Relaxed surfaces of Sr4CdTl3 (I4/mmm)

Miller indices refer to the conventional cell with roughly a = 5.7 Å, c = 16.0 Å. A slab's termination, or an adsorbate's site, needn't be the most stable one. Unless it was free, the lattice is the bulk crystal's, which may come from another functional.

A (100) slab (4 Cd, 16 Sr and 12 Tl atoms), relaxed in PBEsol:
32
Lattice="5.6914 0 0 0 15.9046 0 0 0 23.937" pbc="T T F"
Sr 2.846 1.993 7.648
Sr 2.846 5.994 7.618
Sr 2.846 9.91 7.618
Sr 2.846 13.912 7.648
Cd 0 0 7.941
Tl 0 3.997 7.879
Tl 0 7.952 7.854
Tl 0 11.908 7.879
Tl 2.846 0 10.378
Tl 2.846 3.984 10.357
Cd 2.846 7.952 10.351
Tl 2.846 11.92 10.357
Sr 0 1.974 10.649
Sr 0 13.931 10.649
Sr 0 5.99 10.667
Sr 0 9.915 10.667
Sr 2.846 1.963 13.27
Sr 2.846 5.979 13.288
Sr 2.846 9.926 13.288
Sr 2.846 13.942 13.27
Cd 0 0 13.586
Tl 0 3.968 13.58
Tl 0 7.952 13.559
Tl 0 11.937 13.58
Cd 2.846 7.952 15.997
Tl 2.846 0 16.083
Tl 2.846 3.956 16.058
Tl 2.846 11.949 16.058
Sr 0 1.958 16.319
Sr 0 5.959 16.289
Sr 0 9.945 16.289
Sr 0 13.947 16.319

A (114) slab (4 Cd, 16 Sr and 12 Tl atoms), relaxed in PBEsol:
32
Lattice="8.0488 0 0 4.0244 11.3147 0 0 0 23.917" pbc="T T F"
Sr 6.036 5.522 7.548
Sr 2.015 5.518 7.557
Sr 6.046 11.165 7.662
Sr 10.051 11.161 7.667
Tl 4.033 2.727 7.866
Tl 4.026 8.34 7.888
Tl 8.048 8.303 7.87
Cd 8.041 2.685 7.966
Tl 4.029 5.499 10.298
Tl 8.045 5.534 10.295
Tl 4.028 11.133 10.361
Cd 8.045 11.147 10.352
Sr 2.01 2.675 10.645
Sr 6.04 2.673 10.653
Sr 6.046 8.335 10.669
Sr 10.052 8.335 10.667
Sr 6.028 11.159 13.248
Sr 10.07 11.159 13.25
Sr 2.009 5.506 13.264
Sr 6.039 5.504 13.272
Tl 8.053 2.645 13.622
Tl 4.02 2.68 13.619
Cd 4.028 8.347 13.565
Tl 8.045 8.361 13.556
Cd 8.057 5.494 15.951
Tl 4.025 11.19 16.047
Tl 8.047 11.153 16.029
Tl 4.016 5.452 16.051
Sr 6.027 8.328 16.255
Sr 10.071 8.332 16.25
Sr 2.013 2.657 16.369
Sr 6.034 2.661 16.36

A (101) slab (6 Cd, 24 Sr and 18 Tl atoms), relaxed in PBEsol:
48
Lattice="5.6914 0 0 0 16.8923 0 0 0 31.4758" pbc="T T F"
Cd 0 0.082 8.167
Sr 2.846 1.811 8.374
Sr 0 10.08 8.46
Tl 2.846 12.072 9.129
Tl 0 3.646 9.186
Sr 2.846 5.723 9.581
Sr 0 13.968 9.649
Tl 2.846 15.807 10.145
Tl 0 7.389 10.452
Sr 2.846 9.31 11.149
Sr 0 0.828 11.218
Tl 2.846 2.888 11.56
Tl 0 11.216 11.632
Sr 2.846 13.099 12.4
Sr 0 4.648 12.459
Cd 2.846 6.483 12.963
Cd 0 14.886 13.072
Sr 0 8.36 13.743
Sr 2.846 16.83 13.652
Tl 2.846 10.268 14.485
Tl 0 1.815 14.558
Sr 2.846 3.731 15.067
Sr 0 12.149 15.082
Tl 2.846 14.053 15.674
Tl 0 5.532 15.802
Sr 2.846 7.437 16.394
Sr 0 15.855 16.409
Tl 2.846 0.879 16.918
Tl 0 9.318 16.991
Sr 2.846 11.226 17.733
Sr 0 2.756 17.824
Cd 2.846 4.7 18.403
Cd 0 13.103 18.513
Sr 2.846 14.937 19.016
Sr 0 6.487 19.076
Tl 2.846 8.37 19.844
Tl 0 16.698 19.916
Sr 2.846 1.865 20.258
Sr 0 10.276 20.327
Tl 2.846 12.196 21.024
Tl 0 3.779 21.331
Sr 2.846 5.617 21.827
Sr 0 13.863 21.895
Tl 0 7.514 22.347
Tl 2.846 15.94 22.29
Sr 2.846 9.506 23.016
Sr 0 0.882 23.101
Cd 2.846 2.612 23.309

A (116) slab (10 Cd, 40 Sr and 30 Tl atoms), relaxed in PBEsol:
80
Lattice="8.0488 0 0 0 28.9138 0 0 0 26.4685" pbc="T T F"
Cd 4.024 4.203 7.946
Tl 0 4.329 7.934
Sr 2.018 21.969 8.208
Sr 6.031 21.969 8.208
Sr 2.025 7.207 8.319
Sr 6.024 7.207 8.319
Tl 0 24.594 8.907
Tl 4.024 24.585 8.885
Tl 0 9.905 9.135
Tl 4.024 9.876 9.143
Sr 2.016 27.329 9.078
Sr 6.033 27.329 9.078
Sr 2.023 12.648 9.339
Sr 6.026 12.648 9.339
Tl 4.024 1.207 9.766
Cd 0 1.258 9.792
Tl 4.024 15.296 10.206
Cd 0 15.258 10.29
Sr 2.018 18.111 10.372
Sr 6.031 18.111 10.372
Sr 2.034 3.856 10.549
Sr 6.015 3.856 10.549
Tl 0 20.934 10.679
Tl 4.024 20.948 10.681
Tl 0 6.569 11.002
Tl 4.024 6.641 11.065
Sr 2.015 23.768 11.602
Sr 6.033 23.768 11.602
Cd 4.024 26.576 11.699
Tl 0 26.588 11.755
Sr 2.008 9.29 11.881
Sr 6.041 9.29 11.881
Tl 0 12.102 12.022
Cd 4.024 12.144 12.004
Sr 2.007 0.398 12.551
Sr 6.042 0.398 12.551
Sr 2.012 14.823 12.924
Sr 6.037 14.823 12.924
Tl 0 3.248 13.247
Tl 4.024 3.153 13.222
Tl 4.024 17.628 13.208
Tl 0 17.688 13.261
Sr 2.013 20.492 13.544
Sr 6.036 20.492 13.544
Sr 2.017 6.003 13.918
Sr 6.032 6.003 13.918
Tl 4.024 23.213 14.446
Cd 0 23.171 14.464
Sr 2.017 26.025 14.588
Sr 6.032 26.025 14.588
Tl 4.024 8.727 14.714
Cd 0 8.74 14.77
Sr 2.009 11.547 14.867
Sr 6.04 11.547 14.867
Tl 0 28.674 15.403
Tl 4.024 28.746 15.466
Tl 0 14.367 15.787
Tl 4.024 14.381 15.79
Sr 1.99 2.545 15.92
Sr 6.058 2.545 15.92
Sr 2.006 17.204 16.096
Sr 6.043 17.204 16.096
Cd 4.024 20.057 16.179
Tl 0 20.019 16.263
Cd 4.024 5.143 16.677
Tl 0 5.194 16.702
Sr 2.001 22.667 17.13
Sr 6.047 22.667 17.13
Tl 0 25.439 17.326
Tl 4.024 25.411 17.334
Sr 2.009 7.986 17.391
Sr 6.04 7.986 17.391
Tl 0 10.73 17.584
Tl 4.024 10.721 17.561
Sr 2 28.108 18.15
Sr 6.049 28.108 18.15
Sr 2.007 13.346 18.26
Sr 6.042 13.346 18.26
Tl 4.024 2.072 18.535
Cd 0 2.198 18.523
